Relaxed crystal structures

Ca2IrNbO6 (P21/c), relaxed in r2SCAN:
{"group": "P2_1/n", "cell": {"a": 5.423, "b": 5.608, "c": 7.758, "beta": 89.14}, "sites": [["Ca", "4e", 0.9852, 0.0547, 0.2474], ["Ir", "2c", 0, 0.5, 0], ["Nb", "2b", 0.5, 0, 0], ["O", "4e", 0.0952, 0.4704, 0.2533], ["O", "4e", 0.6969, 0.2898, 0.0506], ["O", "4e", 0.2044, 0.1987, 0.9552]]}

Ca2AgO3 (Immm), relaxed in r2SCAN:
{"group": "Immm", "cell": {"a": 3.241, "b": 4.06, "c": 12.472}, "sites": [["Ag", "2a", 0, 0, 0], ["Ca", "4i", 0, 0, 0.3485], ["O", "2d", 0.5, 0, 0.5], ["O", "4i", 0, 0, 0.1687]]}

Ca2AgO3 (P-1), relaxed in r2SCAN:
{"group": "P-1", "cell": {"a": 5.66, "b": 5.821, "c": 5.824, "alpha": 107.45, "beta": 116.21, "gamma": 76.85}, "sites": [["Ag", "1a", 0, 0, 0], ["Ag", "1g", 0, 0.5, 0.5], ["Ca", "2i", 0.6692, 0.0019, 0.3422], ["Ca", "2i", 0.6665, 0.5061, 0.834], ["O", "2i", 0.3433, 0.7902, 0.9618], ["O", "2i", 0.3569, 0.2854, 0.4637], ["O", "2i", 0.0014, 0.2229, 0.7803]]}

Ca2AgO3 (P-1), relaxed in HSE06:
{"group": "P-1", "cell": {"a": 5.652, "b": 5.863, "c": 5.872, "alpha": 107.66, "beta": 115.73, "gamma": 76.01}, "sites": [["Ag", "1a", 0, 0, 0], ["Ag", "1g", 0, 0.5, 0.5], ["Ca", "2i", 0.6669, -0.0029, 0.3385], ["Ca", "2i", 0.6642, 0.5038, 0.8282], ["O", "2i", 0.3406, 0.7942, 0.9648], ["O", "2i", 0.3612, 0.2863, 0.4667], ["O", "2i", 0.003, 0.2157, 0.7904]]}

CaAgO2 (Cmce), relaxed in r2SCAN:
{"group": "Cmce", "cell": {"a": 9.175, "b": 6.82, "c": 6.856}, "sites": [["Ag", "4a", 0, 0, 0], ["Ag", "4b", 0.5, 0, 0], ["Ca", "8e", 0.25, 0.2471, 0.25], ["O", "8d", 0.2284, 0, 0], ["O", "8f", 0, 0.1793, 0.2408]]}

Ca2AgCuO4 (Cmce), relaxed in r2SCAN:
{"group": "Cmce", "cell": {"a": 8.961, "b": 6.734, "c": 6.763}, "sites": [["Cu", "4a", 0, 0, 0], ["Ag", "4b", 0.5, 0, 0], ["Ca", "8e", 0.25, 0.2473, 0.25], ["O", "8d", 0.2117, 0, 0], ["O", "8f", 0, 0.1593, 0.2254]]}

CaAuO2 (Cmce), relaxed in r2SCAN:
{"group": "Cmce", "cell": {"a": 9.572, "b": 6.888, "c": 6.848}, "sites": [["Au", "4a", 0, 0, 0], ["Au", "4b", 0.5, 0, 0], ["Ca", "8e", 0.25, 0.2437, 0.25], ["O", "8d", 0.2122, 0, 0], ["O", "8f", 0, 0.1563, 0.2504]]}

Ca2AgAuO4 (Cmce), relaxed in r2SCAN:
{"group": "Cmce", "cell": {"a": 9.205, "b": 6.875, "c": 6.932}, "sites": [["Au", "4a", 0, 0, 0], ["Ag", "4b", 0.5, 0, 0], ["Ca", "8e", 0.25, 0.2477, 0.25], ["O", "8d", 0.2228, 0, 0], ["O", "8f", 0, 0.1722, 0.2358]]}

CaAgCdO3 (P-1), relaxed in r2SCAN:
{"group": "P-1", "cell": {"a": 5.688, "b": 5.717, "c": 5.741, "alpha": 107.31, "beta": 116.14, "gamma": 77.89}, "sites": [["Ag", "1a", 0, 0, 0], ["Ag", "1g", 0, 0.5, 0.5], ["Ca", "2i", 0.6689, 0.0082, 0.3419], ["Cd", "2i", 0.6671, 0.5073, 0.8371], ["O", "2i", 0.3414, 0.7861, 0.9628], ["O", "2i", 0.3494, 0.2834, 0.453], ["O", "2i", 0.0022, 0.2267, 0.775]]}

Ca2AgO3 (C2/c), relaxed in r2SCAN:
{"group": "C2/c", "cell": {"a": 14.333, "b": 3.406, "c": 6.818, "beta": 103.75}, "sites": [["Ag", "4a", 0, 0, 0], ["Ca", "8f", 0.161, 0.4987, 0.3305], ["O", "4e", 0, 0.3821, 0.25], ["O", "8f", 0.1671, 0.0004, 0.5836]]}

Ca2AgO3 (Aem2), relaxed in r2SCAN:
{"group": "Aem2", "cell": {"a": 10.159, "b": 9.364, "c": 6.84}, "sites": [["Ag", "4c", 0.1682, 0.25, 0], ["Ag", "4c", 0.1716, 0.25, 0.4966], ["O", "4c", 0.0036, 0.25, 0.1744], ["O", "4c", 0.3362, 0.25, 0.816], ["O", "4c", 0.3455, 0.25, 0.3105], ["O", "8d", 0.1646, 0.0265, 0.0094], ["O", "4b", 0.5, 0, 0.0411], ["Ca", "4a", 0, 0, 0.25], ["Ca", "8d", 0.3314, 0.0024, 0.2819], ["Ca", "4c", 0.5004, 0.25, 0.0541]]}
